Relaxed structures: R-3m KNdS2(10-14) on P3121 Te(10-10)

3 cells of KNdS2(10-14) on 4 of Te(10-10), with [20-2-1] along [1-210]; the film is strained by +2.2% and −4.9% in the plane and +0.7% along its normal. The learned potential PET-MAD placed the film on the substrate, for up to three pairs of terminations. DFT then relaxed up to 6 Å on each side of the interface, with the rest of the substrate held and the rest of the film rigid, and the same atoms of each slab alone.

The interface (18 K, 18 Nd, 36 S and 72 Te atoms), relaxed in r2SCAN+rVV10:
144
Lattice="8.9331 0 0 0 11.9007 0 0 0 53.76" pbc="T T F"
Te 2.749 5.838 6.892
Te 7.215 5.838 6.892
Te 2.749 11.788 6.892
Te 7.215 11.788 6.892
Te 1.069 1.902 7.805
Te 5.535 1.902 7.805
Te 1.069 7.852 7.805
Te 5.535 7.852 7.805
Te 2.817 3.876 8.916
Te 7.284 3.876 8.916
Te 2.817 9.826 8.916
Te 7.284 9.826 8.916
Te 0.573 5.936 10.812
Te 5.039 5.936 10.812
Te 0.573 11.886 10.812
Te 5.039 11.886 10.812
Te 3.282 1.983 11.826
Te 7.748 1.983 11.826
Te 3.282 7.934 11.826
Te 7.748 7.934 11.826
Te 0.592 3.967 12.852
Te 5.059 3.967 12.852
Te 0.592 9.917 12.852
Te 5.059 9.917 12.852
Te 2.826 0 14.668
Te 7.292 0 14.668
Te 2.826 5.95 14.668
Te 7.292 5.95 14.668
Te 1.048 1.983 15.694
Te 5.515 1.983 15.694
Te 1.048 7.934 15.694
Te 5.515 7.934 15.694
Te 2.826 3.967 16.72
Te 7.292 3.967 16.72
Te 2.826 9.917 16.72
Te 7.292 9.917 16.72
Te 0.592 0 18.536
Te 5.059 0 18.536
Te 0.592 5.95 18.536
Te 5.059 5.95 18.536
Te 3.282 1.983 19.562
Te 7.748 1.983 19.562
Te 3.282 7.934 19.562
Te 7.748 7.934 19.562
Te 0.592 3.967 20.588
Te 5.059 3.967 20.588
Te 0.592 9.917 20.588
Te 5.059 9.917 20.588
Te 2.826 0 22.404
Te 7.292 0 22.404
Te 2.826 5.95 22.404
Te 7.292 5.95 22.404
Te 1.048 1.983 23.43
Te 5.515 1.983 23.43
Te 1.048 7.934 23.43
Te 5.515 7.934 23.43
Te 2.818 3.963 24.442
Te 7.281 3.96 24.441
Te 2.79 9.937 24.465
Te 7.274 9.925 24.46
Te 0.585 5.967 26.221
Te 5.099 5.967 26.199
Te 5.098 0.041 26.461
Te 0.534 0.045 26.628
Te 7.739 7.857 27.311
Te 3.4 7.902 27.356
Te 3.359 2.022 27.501
Te 7.769 2.075 27.708
Te 5.077 4.104 28.362
Te 0.532 9.806 28.446
Te 5.115 9.892 28.399
Te 0.531 4.243 28.461
K 3.46 5.836 31.134
S 5.966 7.779 31.127
K 3.468 1.802 31.218
S 5.967 11.756 31.201
S 5.965 3.803 31.31
Nd 7.899 5.808 31.401
K 3.424 9.774 31.361
Nd 7.888 1.805 31.454
S 0.972 7.782 31.464
Nd 7.863 9.78 31.461
S 0.986 11.766 31.525
S 1.009 3.78 31.553
S 7.994 1.839 34.234
S 8.001 5.809 34.183
S 7.999 9.766 34.237
Nd 1.09 7.786 34.343
K 5.528 7.776 34.34
Nd 1.091 3.822 34.372
K 5.527 3.826 34.397
Nd 1.087 11.76 34.361
K 5.53 11.761 34.374
S 3.087 1.838 34.526
S 3.082 5.809 34.513
S 3.084 9.77 34.527
S 1.07 3.852 37.216
S 1.07 7.819 37.216
S 1.07 11.786 37.216
Nd 3.12 1.822 37.388
K 7.588 1.82 37.388
Nd 3.12 5.789 37.388
K 7.588 5.787 37.388
Nd 3.12 9.756 37.388
K 7.588 9.754 37.388
S 5.172 3.755 37.562
S 5.172 7.722 37.562
S 5.172 11.689 37.562
S 3.107 1.868 40.251
S 3.107 5.835 40.251
S 3.107 9.802 40.251
K 0.692 3.803 40.422
Nd 5.157 3.806 40.423
K 0.692 7.77 40.422
Nd 5.157 7.773 40.423
K 0.692 11.737 40.422
Nd 5.157 11.74 40.423
S 7.209 1.772 40.596
S 7.209 5.739 40.596
S 7.209 9.706 40.596
S 5.24 3.783 43.357
S 5.24 7.75 43.357
S 5.24 11.717 43.357
K 2.837 1.801 43.507
Nd 7.271 1.801 43.529
K 2.837 5.768 43.507
Nd 7.271 5.768 43.529
K 2.837 9.734 43.507
Nd 7.271 9.735 43.529
S 0.416 3.782 43.622
S 0.416 7.749 43.622
S 0.416 11.716 43.622
S 7.432 1.797 46.411
Nd 0.581 3.783 46.446
S 7.432 5.764 46.411
Nd 0.581 7.75 46.446
S 7.432 9.731 46.411
Nd 0.581 11.717 46.446
K 4.935 3.782 46.644
K 4.935 7.749 46.644
K 4.935 11.716 46.644
S 2.498 1.801 46.709
S 2.498 5.768 46.709
S 2.498 9.735 46.709

The strained slab of R-3m KNdS2(10-14) alone (18 K, 18 Nd and 36 S atoms), relaxed in r2SCAN+rVV10:
72
Lattice="8.9331 0 0 0 11.9007 0 0 0 28.8" pbc="T T F"
K 3.561 1.868 6.691
S 6.057 3.852 6.687
K 3.562 5.836 6.69
S 6.057 7.819 6.686
K 3.561 9.802 6.693
S 6.056 11.786 6.687
Nd 7.937 1.868 7.023
S 1.044 3.852 6.983
Nd 7.937 5.835 7.023
S 1.044 7.819 6.984
Nd 7.937 9.802 7.023
S 1.044 11.786 6.983
S 8.104 1.868 9.76
Nd 1.215 3.851 9.834
S 8.104 5.834 9.76
Nd 1.215 7.818 9.834
S 8.104 9.801 9.761
Nd 1.215 11.785 9.834
K 5.626 3.85 9.854
K 5.626 7.814 9.853
K 5.627 11.784 9.855
S 3.2 1.867 10.004
S 3.199 5.834 10.004
S 3.2 9.801 10.004
S 1.214 3.879 12.71
S 1.214 7.846 12.71
S 1.214 11.812 12.71
Nd 3.265 1.849 12.881
K 7.733 1.847 12.881
Nd 3.265 5.816 12.881
K 7.733 5.814 12.881
Nd 3.265 9.783 12.881
K 7.733 9.781 12.881
S 5.317 3.782 13.055
S 5.317 7.749 13.055
S 5.317 11.716 13.055
S 3.251 1.895 15.744
S 3.251 5.862 15.744
S 3.251 9.829 15.744
K 0.837 3.83 15.916
Nd 5.302 3.833 15.916
K 0.837 7.797 15.916
Nd 5.302 7.8 15.916
K 0.837 11.764 15.916
Nd 5.302 11.767 15.916
S 7.354 1.799 16.09
S 7.354 5.766 16.09
S 7.354 9.733 16.09
S 5.385 3.81 18.851
S 5.385 7.777 18.851
S 5.385 11.743 18.851
K 2.982 1.828 19
Nd 7.415 1.828 19.023
K 2.982 5.795 19
Nd 7.415 5.795 19.023
K 2.982 9.761 19
Nd 7.415 9.762 19.023
S 0.56 3.809 19.116
S 0.56 7.776 19.116
S 0.56 11.743 19.116
S 7.576 1.824 21.905
Nd 0.725 3.81 21.939
S 7.576 5.791 21.905
Nd 0.725 7.777 21.939
S 7.576 9.758 21.905
Nd 0.725 11.744 21.939
K 5.08 3.809 22.137
K 5.08 7.776 22.137
K 5.08 11.743 22.137
S 2.643 1.828 22.202
S 2.643 5.795 22.202
S 2.643 9.762 22.202
